Relaxed surfaces of PdCa9 (P-31m)

Miller indices refer to the conventional cell with roughly a = 6.9 Å, c = 9.7 Å. A slab's termination, or an adsorbate's site, needn't be the most stable one. Unless it was free, the lattice is the bulk crystal's, which may come from another functional.

A (0001) slab (9 Ca and 1 Pd atoms), relaxed in RPBE with the first 3 atoms held:
10
Lattice="6.9776 0 0 -3.4888 6.0428 0 0 0 21.6099" pbc="T T F"
Ca 2.345 0 10.847
Ca -1.173 2.031 10.847
Ca 2.316 4.012 10.847
Ca 4.613 0 7.6
Ca 1.182 2.048 7.6
Ca -2.307 3.995 7.6
Pd 0 0 9.165
Ca 0 0 13.994
Ca 3.489 2.014 14.032
Ca 0 4.029 14.032

A (0001) slab with H added as an adsorbate (9 Ca, 1 H and 1 Pd atoms), relaxed in RPBE with the first 7 atoms held:
11
Lattice="6.9776 0 0 -3.4888 6.0428 0 0 0 21.6099" pbc="T T F"
Ca 4.613 0 6.35
Ca 1.182 2.048 6.35
Ca -2.307 3.995 6.35
Pd 0 0 7.915
Ca 2.345 0 9.597
Ca -1.173 2.031 9.597
Ca 2.316 4.012 9.597
Ca -0.074 0.128 12.781
Ca 3.593 2.026 12.837
Ca -0.063 3.944 12.837
H -1.172 2.03 13.491

A (0001) slab with H added as an adsorbate (9 Ca, 1 H and 1 Pd atoms), relaxed in RPBE with the first 7 atoms held:
11
Lattice="6.9776 0 0 -3.4888 6.0428 0 0 0 21.6099" pbc="T T F"
Ca 4.613 0 6.35
Ca 1.182 2.048 6.35
Ca -2.307 3.995 6.35
Pd 0 0 7.915
Ca 2.345 0 9.597
Ca -1.173 2.031 9.597
Ca 2.316 4.012 9.597
Ca 3.287 6.04 12.797
Ca 3.572 1.862 12.883
Ca 0.077 4.17 12.879
H 1.16 6.035 13.748

A (0001) slab with H added as an adsorbate (9 Ca, 1 H and 1 Pd atoms), relaxed in RPBE with the first 6 atoms held:
11
Lattice="6.9776 0 0 -3.4888 6.0428 0 0 0 21.6099" pbc="T T F"
Ca 3.489 2.014 6.327
Ca 0 4.029 6.327
Ca 0 0 6.366
Ca 2.345 0 9.513
Ca -1.173 2.031 9.513
Ca 2.316 4.012 9.513
Pd 0 0 11.261
Ca 1.118 2.179 12.779
Ca -2.161 3.985 12.778
Ca 1.044 5.923 12.779
H 0 4.029 13.695

A (0001) slab with OH added as an adsorbate (9 Ca, 1 H, 1 O and 1 Pd atoms), relaxed in RPBE with the first 7 atoms held:
12
Lattice="6.9776 0 0 -3.4888 6.0428 0 0 0 21.6099" pbc="T T F"
Ca 4.613 0 6.35
Ca 1.182 2.048 6.35
Ca -2.307 3.995 6.35
Pd 0 0 7.915
Ca 2.345 0 9.597
Ca -1.173 2.031 9.597
Ca 2.316 4.012 9.597
Ca -0.074 0.128 12.81
Ca 3.62 2.018 12.84
Ca -0.067 3.918 12.839
O -1.164 2.018 13.768
H -1.158 2.007 14.745

A (0001) slab with OH added as an adsorbate (9 Ca, 1 H, 1 O and 1 Pd atoms), relaxed in RPBE with the first 7 atoms held:
12
Lattice="6.9776 0 0 -3.4888 6.0428 0 0 0 21.6099" pbc="T T F"
Ca 4.613 0 6.35
Ca 1.182 2.048 6.35
Ca -2.307 3.995 6.35
Pd 0 0 7.915
Ca 2.345 0 9.597
Ca -1.173 2.031 9.597
Ca 2.316 4.012 9.597
Ca 6.795 0 12.816
Ca 3.559 1.886 12.864
Ca 0.07 4.157 12.864
O 4.641 0 13.847
H 4.655 0 14.823
